Relaxed structures from a DFT study of IrH(PF3)4 adsorbed on Ir(111)

They can include metastable forms and reference structures, such as a clean host or a free molecule. Learned potentials proposed many of the starting structures, and made any amorphous part.

A slab (F12HIr151P4), relaxed in rev-vdW-DF2 with the first 100 atoms held:
168
Lattice="13.643 0 0 -6.8215 11.8152 0 0 0 32.5" pbc="T T F"
Ir 1.364 0.788 6
Ir 4.093 0.788 6
Ir 6.821 0.788 6
Ir 9.55 0.788 6
Ir 12.279 0.788 6
Ir 0 3.151 6
Ir 2.729 3.151 6
Ir 5.457 3.151 6
Ir 8.186 3.151 6
Ir 10.914 3.151 6
Ir -1.364 5.514 6
Ir 1.364 5.514 6
Ir 4.093 5.514 6
Ir 6.822 5.514 6
Ir 9.55 5.514 6
Ir -2.729 7.877 6
Ir 0 7.877 6
Ir 2.729 7.877 6
Ir 5.457 7.877 6
Ir 8.186 7.877 6
Ir -4.093 10.24 6
Ir -1.364 10.24 6
Ir 1.364 10.24 6
Ir 4.093 10.24 6
Ir 6.822 10.24 6
Ir 0 0 8.228
Ir 2.729 0 8.228
Ir 5.457 0 8.228
Ir 8.186 0 8.228
Ir 10.914 0 8.228
Ir -1.364 2.363 8.228
Ir 1.364 2.363 8.228
Ir 4.093 2.363 8.228
Ir 6.822 2.363 8.228
Ir 9.55 2.363 8.228
Ir -2.729 4.726 8.228
Ir 0 4.726 8.228
Ir 2.729 4.726 8.228
Ir 5.457 4.726 8.228
Ir 8.186 4.726 8.228
Ir -4.093 7.089 8.228
Ir -1.364 7.089 8.228
Ir 1.364 7.089 8.228
Ir 4.093 7.089 8.228
Ir 6.821 7.089 8.228
Ir -5.457 9.452 8.228
Ir -2.729 9.452 8.228
Ir 0 9.452 8.228
Ir 2.729 9.452 8.228
Ir 5.457 9.452 8.228
Ir 0 1.575 10.456
Ir 2.729 1.575 10.456
Ir 5.457 1.575 10.456
Ir 8.186 1.575 10.456
Ir 10.914 1.575 10.456
Ir -1.364 3.938 10.456
Ir 1.364 3.938 10.456
Ir 4.093 3.938 10.456
Ir 6.822 3.938 10.456
Ir 9.55 3.938 10.456
Ir -2.729 6.301 10.456
Ir 0 6.301 10.456
Ir 2.729 6.301 10.456
Ir 5.457 6.301 10.456
Ir 8.186 6.301 10.456
Ir -4.093 8.665 10.456
Ir -1.364 8.665 10.456
Ir 1.364 8.665 10.456
Ir 4.093 8.665 10.456
Ir 6.821 8.665 10.456
Ir -5.457 11.027 10.456
Ir -2.729 11.027 10.456
Ir 0 11.027 10.456
Ir 2.729 11.027 10.456
Ir 5.457 11.027 10.456
Ir 1.364 0.788 12.684
Ir 4.093 0.788 12.684
Ir 6.821 0.788 12.684
Ir 9.55 0.788 12.684
Ir 12.279 0.788 12.684
Ir 0 3.151 12.684
Ir 2.729 3.151 12.684
Ir 5.457 3.151 12.684
Ir 8.186 3.151 12.684
Ir 10.914 3.151 12.684
Ir -1.364 5.514 12.684
Ir 1.364 5.514 12.684
Ir 4.093 5.514 12.684
Ir 6.822 5.514 12.684
Ir 9.55 5.514 12.684
Ir -2.729 7.877 12.684
Ir 0 7.877 12.684
Ir 2.729 7.877 12.684
Ir 5.457 7.877 12.684
Ir 8.186 7.877 12.684
Ir -4.093 10.24 12.684
Ir -1.364 10.24 12.684
Ir 1.364 10.24 12.684
Ir 4.093 10.24 12.684
Ir 6.822 10.24 12.684
Ir 8.196 0.001 14.9
Ir 1.357 2.355 14.908
Ir 4.094 2.358 14.896
Ir 6.83 2.356 14.907
Ir 9.563 2.353 14.913
Ir 12.274 2.353 14.907
Ir 0.005 4.724 14.894
Ir 2.733 4.725 14.894
Ir 5.458 4.724 14.89
Ir 8.186 4.724 14.896
Ir 10.918 4.718 14.893
Ir -4.091 7.089 14.895
Ir -1.362 7.09 14.893
Ir 1.372 7.094 14.896
Ir 4.098 7.085 14.896
Ir 6.818 7.094 14.902
Ir -2.726 9.454 14.899
Ir 0.01 9.452 14.9
Ir 2.74 9.461 14.922
Ir 5.451 9.46 14.935
Ir 8.181 9.455 14.893
Ir -4.098 11.814 14.901
Ir -1.357 11.813 14.898
Ir 6.805 11.81 14.914
Ir 10.915 0.025 14.988
Ir 0.024 1.569 17.083
Ir 2.732 1.576 17.084
Ir 5.454 1.571 17.084
Ir 8.162 1.57 17.076
Ir 1.37 3.934 17.08
Ir 4.091 3.931 17.081
Ir 6.821 3.936 17.077
Ir -1.343 3.984 17.06
Ir 9.532 3.975 17.061
Ir 5.462 6.245 17.095
Ir -2.724 6.314 17.078
Ir 0 6.305 17.079
Ir 2.713 6.277 17.071
Ir 8.204 6.295 17.08
Ir 1.336 8.644 17.087
Ir 4.064 8.645 17.123
Ir -4.085 8.666 17.08
Ir -1.366 8.667 17.082
Ir 6.888 8.666 17.106
Ir -5.45 11.024 17.081
Ir -2.728 11.027 17.083
Ir -0.012 11.03 17.078
Ir 2.709 11.018 17.152
Ir 5.45 11.018 17.188
Ir 10.926 1.633 17.375
H 5.555 7.79 18.088
P 11.022 2.359 19.424
Ir 3.911 10.093 19.359
F -1.382 3.203 19.918
F 9.886 3.305 19.973
F 8.443 0.644 20.193
F 2.384 7.304 20.224
F 13.409 0.11 20.276
F 4.757 7.096 20.421
P 3.647 8.203 20.458
F 6.939 9.577 20.465
F 0.9 10.223 20.528
P 5.751 10.609 20.475
P 2.244 11.041 20.474
F 11.022 1.379 20.67
F 3.526 8.325 22.024
F 5.582 10.721 22.038
F 2.451 11.215 22.024

A slab (F12HIr151P4), relaxed in rev-vdW-DF2 with the first 100 atoms held:
168
Lattice="13.643 0 0 -6.8215 11.8152 0 0 0 32.5" pbc="T T F"
Ir 1.364 0.788 6
Ir 4.093 0.788 6
Ir 6.821 0.788 6
Ir 9.55 0.788 6
Ir 12.279 0.788 6
Ir 0 3.151 6
Ir 2.729 3.151 6
Ir 5.457 3.151 6
Ir 8.186 3.151 6
Ir 10.914 3.151 6
Ir -1.364 5.514 6
Ir 1.364 5.514 6
Ir 4.093 5.514 6
Ir 6.822 5.514 6
Ir 9.55 5.514 6
Ir -2.729 7.877 6
Ir 0 7.877 6
Ir 2.729 7.877 6
Ir 5.457 7.877 6
Ir 8.186 7.877 6
Ir -4.093 10.24 6
Ir -1.364 10.24 6
Ir 1.364 10.24 6
Ir 4.093 10.24 6
Ir 6.822 10.24 6
Ir 0 0 8.228
Ir 2.729 0 8.228
Ir 5.457 0 8.228
Ir 8.186 0 8.228
Ir 10.914 0 8.228
Ir -1.364 2.363 8.228
Ir 1.364 2.363 8.228
Ir 4.093 2.363 8.228
Ir 6.822 2.363 8.228
Ir 9.55 2.363 8.228
Ir -2.729 4.726 8.228
Ir 0 4.726 8.228
Ir 2.729 4.726 8.228
Ir 5.457 4.726 8.228
Ir 8.186 4.726 8.228
Ir -4.093 7.089 8.228
Ir -1.364 7.089 8.228
Ir 1.364 7.089 8.228
Ir 4.093 7.089 8.228
Ir 6.821 7.089 8.228
Ir -5.457 9.452 8.228
Ir -2.729 9.452 8.228
Ir 0 9.452 8.228
Ir 2.729 9.452 8.228
Ir 5.457 9.452 8.228
Ir 0 1.575 10.456
Ir 2.729 1.575 10.456
Ir 5.457 1.575 10.456
Ir 8.186 1.575 10.456
Ir 10.914 1.575 10.456
Ir -1.364 3.938 10.456
Ir 1.364 3.938 10.456
Ir 4.093 3.938 10.456
Ir 6.822 3.938 10.456
Ir 9.55 3.938 10.456
Ir -2.729 6.301 10.456
Ir 0 6.301 10.456
Ir 2.729 6.301 10.456
Ir 5.457 6.301 10.456
Ir 8.186 6.301 10.456
Ir -4.093 8.665 10.456
Ir -1.364 8.665 10.456
Ir 1.364 8.665 10.456
Ir 4.093 8.665 10.456
Ir 6.821 8.665 10.456
Ir -5.457 11.027 10.456
Ir -2.729 11.027 10.456
Ir 0 11.027 10.456
Ir 2.729 11.027 10.456
Ir 5.457 11.027 10.456
Ir 1.364 0.788 12.684
Ir 4.093 0.788 12.684
Ir 6.821 0.788 12.684
Ir 9.55 0.788 12.684
Ir 12.279 0.788 12.684
Ir 0 3.151 12.684
Ir 2.729 3.151 12.684
Ir 5.457 3.151 12.684
Ir 8.186 3.151 12.684
Ir 10.914 3.151 12.684
Ir -1.364 5.514 12.684
Ir 1.364 5.514 12.684
Ir 4.093 5.514 12.684
Ir 6.822 5.514 12.684
Ir 9.55 5.514 12.684
Ir -2.729 7.877 12.684
Ir 0 7.877 12.684
Ir 2.729 7.877 12.684
Ir 5.457 7.877 12.684
Ir 8.186 7.877 12.684
Ir -4.093 10.24 12.684
Ir -1.364 10.24 12.684
Ir 1.364 10.24 12.684
Ir 4.093 10.24 12.684
Ir 6.822 10.24 12.684
Ir 0.003 -0.001 14.903
Ir 2.731 -0.001 14.903
Ir 5.459 -0.001 14.903
Ir -1.361 2.362 14.903
Ir 1.367 2.362 14.903
Ir 4.095 2.362 14.903
Ir 6.823 2.362 14.903
Ir 9.553 2.361 14.902
Ir -2.726 4.725 14.904
Ir 0.003 4.724 14.903
Ir 2.731 4.724 14.903
Ir 5.459 4.724 14.903
Ir 8.188 4.725 14.904
Ir -4.09 7.088 14.905
Ir -1.362 7.087 14.904
Ir 1.367 7.087 14.903
Ir 4.095 7.087 14.903
Ir 6.824 7.087 14.904
Ir -5.455 9.451 14.904
Ir -2.726 9.451 14.904
Ir 0.003 9.451 14.902
Ir 2.731 9.453 14.908
Ir 5.46 9.451 14.902
Ir 1.368 11.813 14.907
Ir 4.094 11.813 14.908
Ir 0.003 1.575 17.086
Ir 2.73 1.575 17.089
Ir 5.457 1.575 17.086
Ir 8.187 1.578 17.086
Ir 10.916 1.578 17.086
Ir -1.363 3.938 17.088
Ir 1.366 3.938 17.089
Ir 4.094 3.938 17.089
Ir 6.823 3.938 17.088
Ir 9.551 3.938 17.089
Ir -2.727 6.301 17.089
Ir 0.001 6.3 17.088
Ir 2.73 6.299 17.087
Ir 5.459 6.3 17.088
Ir 8.187 6.301 17.089
Ir -4.092 8.664 17.089
Ir -1.363 8.664 17.089
Ir 1.363 8.662 17.086
Ir 4.097 8.662 17.087
Ir 6.823 8.664 17.089
Ir -5.455 11.027 17.088
Ir -2.728 11.027 17.088
Ir -0.002 11.025 17.086
Ir 2.729 11.027 17.115
Ir 5.461 11.025 17.087
H 2.706 11.043 19.732
F 7.595 1.721 20.391
F 11.473 1.707 20.386
F 1.516 8.127 20.386
F 3.884 8.119 20.396
F -0.417 11.489 20.394
F 5.83 11.468 20.392
P 7.613 0.342 21.157
P 11.447 0.33 21.155
P 2.699 8.831 21.156
Ir 2.705 11.044 21.395
F 12.229 0.782 22.45
F 6.835 0.797 22.453
F 2.691 7.928 22.452
P 2.705 11.046 23.647
F 9.533 0.607 24.401
F 1.512 10.366 24.403
F 3.893 10.355 24.403

A slab (F12HIr151P4), relaxed in rev-vdW-DF2 with the first 100 atoms held:
168
Lattice="13.643 0 0 -6.8215 11.8152 0 0 0 32.5" pbc="T T F"
Ir 1.364 0.788 6
Ir 4.093 0.788 6
Ir 6.821 0.788 6
Ir 9.55 0.788 6
Ir 12.279 0.788 6
Ir 0 3.151 6
Ir 2.729 3.151 6
Ir 5.457 3.151 6
Ir 8.186 3.151 6
Ir 10.914 3.151 6
Ir -1.364 5.514 6
Ir 1.364 5.514 6
Ir 4.093 5.514 6
Ir 6.822 5.514 6
Ir 9.55 5.514 6
Ir -2.729 7.877 6
Ir 0 7.877 6
Ir 2.729 7.877 6
Ir 5.457 7.877 6
Ir 8.186 7.877 6
Ir -4.093 10.24 6
Ir -1.364 10.24 6
Ir 1.364 10.24 6
Ir 4.093 10.24 6
Ir 6.822 10.24 6
Ir 0 0 8.228
Ir 2.729 0 8.228
Ir 5.457 0 8.228
Ir 8.186 0 8.228
Ir 10.914 0 8.228
Ir -1.364 2.363 8.228
Ir 1.364 2.363 8.228
Ir 4.093 2.363 8.228
Ir 6.822 2.363 8.228
Ir 9.55 2.363 8.228
Ir -2.729 4.726 8.228
Ir 0 4.726 8.228
Ir 2.729 4.726 8.228
Ir 5.457 4.726 8.228
Ir 8.186 4.726 8.228
Ir -4.093 7.089 8.228
Ir -1.364 7.089 8.228
Ir 1.364 7.089 8.228
Ir 4.093 7.089 8.228
Ir 6.821 7.089 8.228
Ir -5.457 9.452 8.228
Ir -2.729 9.452 8.228
Ir 0 9.452 8.228
Ir 2.729 9.452 8.228
Ir 5.457 9.452 8.228
Ir 0 1.575 10.456
Ir 2.729 1.575 10.456
Ir 5.457 1.575 10.456
Ir 8.186 1.575 10.456
Ir 10.914 1.575 10.456
Ir -1.364 3.938 10.456
Ir 1.364 3.938 10.456
Ir 4.093 3.938 10.456
Ir 6.822 3.938 10.456
Ir 9.55 3.938 10.456
Ir -2.729 6.301 10.456
Ir 0 6.301 10.456
Ir 2.729 6.301 10.456
Ir 5.457 6.301 10.456
Ir 8.186 6.301 10.456
Ir -4.093 8.665 10.456
Ir -1.364 8.665 10.456
Ir 1.364 8.665 10.456
Ir 4.093 8.665 10.456
Ir 6.821 8.665 10.456
Ir -5.457 11.027 10.456
Ir -2.729 11.027 10.456
Ir 0 11.027 10.456
Ir 2.729 11.027 10.456
Ir 5.457 11.027 10.456
Ir 1.364 0.788 12.684
Ir 4.093 0.788 12.684
Ir 6.821 0.788 12.684
Ir 9.55 0.788 12.684
Ir 12.279 0.788 12.684
Ir 0 3.151 12.684
Ir 2.729 3.151 12.684
Ir 5.457 3.151 12.684
Ir 8.186 3.151 12.684
Ir 10.914 3.151 12.684
Ir -1.364 5.514 12.684
Ir 1.364 5.514 12.684
Ir 4.093 5.514 12.684
Ir 6.822 5.514 12.684
Ir 9.55 5.514 12.684
Ir -2.729 7.877 12.684
Ir 0 7.877 12.684
Ir 2.729 7.877 12.684
Ir 5.457 7.877 12.684
Ir 8.186 7.877 12.684
Ir -4.093 10.24 12.684
Ir -1.364 10.24 12.684
Ir 1.364 10.24 12.684
Ir 4.093 10.24 12.684
Ir 6.822 10.24 12.684
Ir 2.725 0.003 14.924
Ir 8.19 -0.001 14.899
Ir -1.351 2.357 14.914
Ir 1.367 2.359 14.915
Ir 4.086 2.358 14.909
Ir 6.822 2.361 14.901
Ir 9.557 2.36 14.899
Ir -2.723 4.722 14.898
Ir 0.004 4.719 14.906
Ir 2.727 4.718 14.908
Ir 5.455 4.724 14.901
Ir 8.186 4.728 14.9
Ir -4.096 7.094 14.897
Ir -1.363 7.088 14.9
Ir 1.367 7.086 14.893
Ir 4.099 7.09 14.899
Ir 6.825 7.1 14.908
Ir 5.472 9.447 14.919
Ir 8.175 9.448 14.926
Ir -2.735 9.454 14.91
Ir 0 9.451 14.897
Ir 2.735 9.452 14.901
Ir -6.811 11.813 14.913
Ir -1.368 11.814 14.897
Ir 4.1 11.811 14.903
Ir 5.467 1.575 17.082
Ir 8.191 1.575 17.086
Ir 10.906 1.576 17.083
Ir 4.117 3.946 17.072
Ir 6.828 3.933 17.083
Ir 9.545 3.934 17.081
Ir -1.386 3.953 17.07
Ir 1.353 3.974 17.13
Ir -2.726 6.299 17.08
Ir 0 6.307 17.078
Ir 2.725 6.313 17.079
Ir 5.443 6.274 17.071
Ir 8.198 6.28 17.081
Ir -4.069 8.616 17.102
Ir -1.347 8.658 17.085
Ir 1.366 8.666 17.081
Ir 4.064 8.664 17.081
Ir -5.481 11.037 17.099
Ir -2.683 11.044 17.107
Ir 0.006 11.025 17.081
Ir 2.723 11.03 17.083
Ir 5.444 11.045 17.082
Ir -0.007 1.567 17.158
Ir 2.753 1.592 17.151
Ir 6.795 8.643 17.301
H -4.04 10.215 18.106
Ir 1.39 2.444 19.322
P 6.679 8.501 19.454
F 5.865 7.324 20.109
F -1.425 3.996 20.197
F 4.129 4.13 20.189
F 7.998 8.334 20.288
F 6.034 9.681 20.266
F -5.136 11.085 20.333
P 2.583 3.959 20.419
F 2.15 5.466 20.367
P 2.144 0.759 20.543
F 12.077 1.623 20.471
P -0.487 2.761 20.459
F 3.695 0.527 20.587
F -0.345 2.938 22.018
F 2.626 3.808 21.987
F 1.891 0.831 22.095

A slab (F12HIr151P4), relaxed in rev-vdW-DF2 with the first 100 atoms held:
168
Lattice="13.643 0 0 -6.8215 11.8152 0 0 0 32.5" pbc="T T F"
Ir 1.364 0.788 6
Ir 4.093 0.788 6
Ir 6.821 0.788 6
Ir 9.55 0.788 6
Ir 12.279 0.788 6
Ir 0 3.151 6
Ir 2.729 3.151 6
Ir 5.457 3.151 6
Ir 8.186 3.151 6
Ir 10.914 3.151 6
Ir -1.364 5.514 6
Ir 1.364 5.514 6
Ir 4.093 5.514 6
Ir 6.822 5.514 6
Ir 9.55 5.514 6
Ir -2.729 7.877 6
Ir 0 7.877 6
Ir 2.729 7.877 6
Ir 5.457 7.877 6
Ir 8.186 7.877 6
Ir -4.093 10.24 6
Ir -1.364 10.24 6
Ir 1.364 10.24 6
Ir 4.093 10.24 6
Ir 6.822 10.24 6
Ir 0 0 8.228
Ir 2.729 0 8.228
Ir 5.457 0 8.228
Ir 8.186 0 8.228
Ir 10.914 0 8.228
Ir -1.364 2.363 8.228
Ir 1.364 2.363 8.228
Ir 4.093 2.363 8.228
Ir 6.822 2.363 8.228
Ir 9.55 2.363 8.228
Ir -2.729 4.726 8.228
Ir 0 4.726 8.228
Ir 2.729 4.726 8.228
Ir 5.457 4.726 8.228
Ir 8.186 4.726 8.228
Ir -4.093 7.089 8.228
Ir -1.364 7.089 8.228
Ir 1.364 7.089 8.228
Ir 4.093 7.089 8.228
Ir 6.821 7.089 8.228
Ir -5.457 9.452 8.228
Ir -2.729 9.452 8.228
Ir 0 9.452 8.228
Ir 2.729 9.452 8.228
Ir 5.457 9.452 8.228
Ir 0 1.575 10.456
Ir 2.729 1.575 10.456
Ir 5.457 1.575 10.456
Ir 8.186 1.575 10.456
Ir 10.914 1.575 10.456
Ir -1.364 3.938 10.456
Ir 1.364 3.938 10.456
Ir 4.093 3.938 10.456
Ir 6.822 3.938 10.456
Ir 9.55 3.938 10.456
Ir -2.729 6.301 10.456
Ir 0 6.301 10.456
Ir 2.729 6.301 10.456
Ir 5.457 6.301 10.456
Ir 8.186 6.301 10.456
Ir -4.093 8.665 10.456
Ir -1.364 8.665 10.456
Ir 1.364 8.665 10.456
Ir 4.093 8.665 10.456
Ir 6.821 8.665 10.456
Ir -5.457 11.027 10.456
Ir -2.729 11.027 10.456
Ir 0 11.027 10.456
Ir 2.729 11.027 10.456
Ir 5.457 11.027 10.456
Ir 1.364 0.788 12.684
Ir 4.093 0.788 12.684
Ir 6.821 0.788 12.684
Ir 9.55 0.788 12.684
Ir 12.279 0.788 12.684
Ir 0 3.151 12.684
Ir 2.729 3.151 12.684
Ir 5.457 3.151 12.684
Ir 8.186 3.151 12.684
Ir 10.914 3.151 12.684
Ir -1.364 5.514 12.684
Ir 1.364 5.514 12.684
Ir 4.093 5.514 12.684
Ir 6.822 5.514 12.684
Ir 9.55 5.514 12.684
Ir -2.729 7.877 12.684
Ir 0 7.877 12.684
Ir 2.729 7.877 12.684
Ir 5.457 7.877 12.684
Ir 8.186 7.877 12.684
Ir -4.093 10.24 12.684
Ir -1.364 10.24 12.684
Ir 1.364 10.24 12.684
Ir 4.093 10.24 12.684
Ir 6.822 10.24 12.684
Ir -1.362 2.362 14.903
Ir 1.367 2.362 14.903
Ir 4.096 2.363 14.907
Ir 6.824 2.362 14.903
Ir 9.553 2.362 14.903
Ir -2.726 4.725 14.903
Ir 0.002 4.725 14.903
Ir 2.733 4.724 14.907
Ir 5.458 4.724 14.907
Ir 8.189 4.725 14.903
Ir -4.09 7.088 14.904
Ir -1.362 7.088 14.904
Ir 1.366 7.088 14.903
Ir 4.095 7.087 14.903
Ir 6.825 7.088 14.903
Ir -5.454 9.45 14.903
Ir -2.726 9.45 14.904
Ir 0.002 9.45 14.903
Ir 2.731 9.451 14.903
Ir 5.46 9.451 14.903
Ir -6.819 11.814 14.903
Ir -4.09 11.813 14.903
Ir -1.362 11.813 14.903
Ir 1.367 11.813 14.903
Ir 4.095 11.814 14.904
Ir 0 1.573 17.087
Ir 2.729 1.572 17.087
Ir 5.46 1.572 17.087
Ir 8.189 1.573 17.087
Ir 10.916 1.575 17.089
Ir -1.363 3.937 17.088
Ir 1.363 3.938 17.087
Ir 4.094 3.938 17.114
Ir 6.825 3.938 17.086
Ir 9.552 3.937 17.088
Ir -2.727 6.3 17.089
Ir 0.001 6.301 17.089
Ir 2.728 6.303 17.086
Ir 5.46 6.303 17.087
Ir 8.188 6.301 17.089
Ir -4.091 8.664 17.089
Ir -1.363 8.664 17.089
Ir 1.366 8.664 17.088
Ir 4.094 8.666 17.087
Ir 6.823 8.664 17.088
Ir -5.456 11.027 17.088
Ir -2.727 11.026 17.089
Ir 0.002 11.027 17.088
Ir 2.73 11.027 17.089
Ir 5.459 11.027 17.089
H 4.1 3.95 19.738
F 2.242 1.41 20.387
F 6.115 1.523 20.402
F 0.992 3.421 20.401
F 7.23 3.612 20.384
F 2.829 6.832 20.387
F 5.196 6.909 20.402
P 2.22 2.785 21.161
P 6.051 2.905 21.159
P 4.031 6.163 21.161
Ir 4.101 3.951 21.401
F 1.456 2.301 22.455
F 6.854 2.488 22.453
F 3.994 7.066 22.455
P 4.102 3.952 23.653
F 4.153 2.578 24.41
F 2.888 4.596 24.409
F 5.268 4.682 24.407
